Relaxed surfaces of Ca2CrO4 (Pbca)

Miller indices refer to the conventional cell with roughly a = 5.3 Å, b = 5.3 Å, c = 11.8 Å. A slab's termination, or an adsorbate's site, needn't be the most stable one. Unless it was free, the lattice is the bulk crystal's, which may come from another functional.

A (001) slab with H added as an adsorbate (8 Ca, 4 Cr, 1 H and 16 O atoms, net moment 1 μB), relaxed in r2SCAN+U with the first 10 atoms held:
29
Lattice="5.2551 0 0 0 5.3257 0 0 0 24.7257" pbc="T T F"
O 2.692 2.877 6.258
O 0.066 5.112 6.259
Ca 5.137 2.757 6.485
Ca 2.504 5.237 6.484
O 3.761 1.107 7.989
O 1.134 1.555 7.989
Cr 5.24 0.006 8.133
Cr 2.614 2.659 8.132
O 4.111 3.776 8.302
O 1.485 4.213 8.302
Ca 2.709 0.051 9.883
Ca 0.08 2.622 9.915
O 5.232 0.204 10.068
O 2.603 2.461 10.066
O 2.686 5.104 12.095
O 0.083 2.871 12.198
Ca 2.596 2.7 12.339
Ca 0.001 5.282 12.358
O 1.222 1.174 14.018
O 3.847 1.521 13.963
Cr 2.698 5.307 13.962
Cr 0.061 2.682 14.14
O 1.518 3.825 14.289
O 4.16 4.181 14.333
Ca 0.171 0.112 15.725
Ca 2.794 2.598 15.7
O 5.212 2.449 16.026
O 2.537 0.266 16.443
H 2.78 0.094 17.358

A (001) slab with H added as an adsorbate (8 Ca, 4 Cr, 1 H and 16 O atoms, net moment 1 μB), relaxed in r2SCAN+U with the first 10 atoms held:
29
Lattice="5.2551 0 0 0 5.3257 0 0 0 24.7257" pbc="T T F"
O 2.692 2.877 6.258
O 0.066 5.112 6.259
Ca 5.137 2.757 6.485
Ca 2.504 5.237 6.484
O 3.761 1.107 7.989
O 1.134 1.555 7.989
Cr 5.24 0.006 8.133
Cr 2.614 2.659 8.132
O 4.111 3.776 8.302
O 1.485 4.213 8.302
Ca 2.707 0.052 9.878
Ca 0.082 2.621 9.909
O 5.229 0.203 10.069
O 2.608 2.459 10.068
O 2.656 5.101 12.092
O 0.107 2.867 12.193
Ca 2.608 2.699 12.343
Ca 0.013 5.276 12.342
O 1.23 1.214 14.012
O 3.855 1.458 13.951
Cr 2.689 5.29 13.96
Cr 0.058 2.661 14.128
O 1.508 3.861 14.337
O 4.152 4.116 14.258
Ca 0.152 0.08 15.692
Ca 2.785 2.568 15.68
O 5.21 2.437 16.021
O 2.57 0.226 16.397
H 2.816 0.112 17.319

A (001) slab with H added as an adsorbate (8 Ca, 4 Cr, 1 H and 16 O atoms, net moment 1 μB), relaxed in r2SCAN+U with the first 10 atoms held:
29
Lattice="5.2551 0 0 0 5.3257 0 0 0 24.7257" pbc="T T F"
O 2.692 2.877 6.258
O 0.066 5.112 6.259
Ca 5.137 2.757 6.485
Ca 2.504 5.237 6.484
O 3.761 1.107 7.989
O 1.134 1.555 7.989
Cr 5.24 0.006 8.133
Cr 2.614 2.659 8.132
O 4.111 3.776 8.302
O 1.485 4.213 8.302
Ca 2.709 0.055 9.878
Ca 0.084 2.614 9.908
O 5.212 0.195 10.067
O 2.614 2.471 10.067
O 2.522 5.182 12.095
O 0.112 2.835 12.195
Ca 2.642 2.683 12.341
Ca 0.073 5.258 12.339
Cr 2.625 0.014 13.964
O 4.13 1.166 13.955
O 1.499 1.551 14.136
Cr 0.012 2.685 14.133
O 3.806 3.835 14.137
O 1.171 4.186 14.356
Ca 5.169 0.13 15.712
Ca 2.631 2.772 15.73
O 5.142 2.509 16.034
O 2.803 5.277 16.435
H 2.729 0.198 17.362

A (001) slab with H added as an adsorbate (8 Ca, 4 Cr, 1 H and 16 O atoms, net moment 1 μB), relaxed in r2SCAN+U with the first 10 atoms held:
29
Lattice="5.2551 0 0 0 5.3257 0 0 0 24.7257" pbc="T T F"
O 2.692 2.877 6.258
O 0.066 5.112 6.259
Ca 5.137 2.757 6.485
Ca 2.504 5.237 6.484
O 3.761 1.107 7.989
O 1.134 1.555 7.989
Cr 5.24 0.006 8.133
Cr 2.614 2.659 8.132
O 4.111 3.776 8.302
O 1.485 4.213 8.302
Ca 2.712 0.05 9.879
Ca 0.09 2.624 9.909
O 5.228 0.202 10.067
O 2.597 2.46 10.065
O 2.614 5.103 12.095
O 5.217 2.866 12.191
Ca 2.719 2.697 12.326
Ca 0.061 5.284 12.345
O 1.464 1.518 13.949
O 4.089 1.175 14.011
Cr 2.614 5.304 13.967
Cr 5.249 2.681 14.128
O 3.796 3.822 14.284
O 1.149 4.175 14.317
Ca 5.144 0.114 15.705
Ca 2.513 2.59 15.68
O 0.109 2.446 16.019
O 2.769 0.266 16.387
H 2.484 0.04 17.277

A (001) slab with H added as an adsorbate (8 Ca, 4 Cr, 1 H and 16 O atoms, net moment 1 μB), relaxed in r2SCAN+U with the first 10 atoms held:
29
Lattice="5.2551 0 0 0 5.3257 0 0 0 24.7257" pbc="T T F"
O 2.692 2.877 6.258
O 0.066 5.112 6.259
Ca 5.137 2.757 6.485
Ca 2.504 5.237 6.484
O 3.761 1.107 7.989
O 1.134 1.555 7.989
Cr 5.24 0.006 8.133
Cr 2.614 2.659 8.132
O 4.111 3.776 8.302
O 1.485 4.213 8.302
Ca 2.713 0.058 9.847
Ca 0.091 2.629 9.925
O 5.225 0.198 10.073
O 2.597 2.456 10.065
O 5.175 2.893 12.142
O 2.63 5.119 12.114
Ca 2.761 2.688 12.349
Ca 0.044 5.274 12.369
O 1.521 1.506 13.92
Cr 2.622 5.3 13.879
O 4.051 1.102 14.087
Cr 0.006 2.679 14.161
O 3.734 3.846 14.307
O 1.19 4.272 14.316
Ca 5.144 0.107 15.85
Ca 2.505 2.584 15.774
O 0.136 2.44 16.111
O 2.753 0.237 16.559
H 2.593 0.213 17.508

A (001) slab (8 Ca, 4 Cr and 16 O atoms), relaxed in r2SCAN+U with the first 10 atoms held:
28
Lattice="5.2551 0 0 0 5.3257 0 0 0 24.7257" pbc="T T F"
O 2.692 2.877 6.258
O 0.066 5.112 6.259
Ca 5.137 2.757 6.485
Ca 2.504 5.237 6.484
O 3.761 1.107 7.989
O 1.134 1.555 7.989
Cr 5.24 0.006 8.133
Cr 2.614 2.659 8.132
O 4.111 3.776 8.302
O 1.485 4.213 8.302
Ca 2.713 0.046 9.898
Ca 0.089 2.62 9.899
O 5.226 0.2 10.063
O 2.597 2.463 10.063
O 5.222 2.866 12.165
O 2.596 5.128 12.165
Ca 2.716 2.708 12.329
Ca 0.085 5.282 12.329
O 4.114 1.112 13.926
O 1.487 1.555 13.927
Cr 5.239 2.669 14.095
Cr 2.611 5.322 14.095
O 3.752 3.768 14.24
O 1.126 4.224 14.24
Ca 5.124 0.091 15.748
Ca 2.499 2.573 15.748
O 2.692 0.217 15.969
O 0.063 2.452 15.969
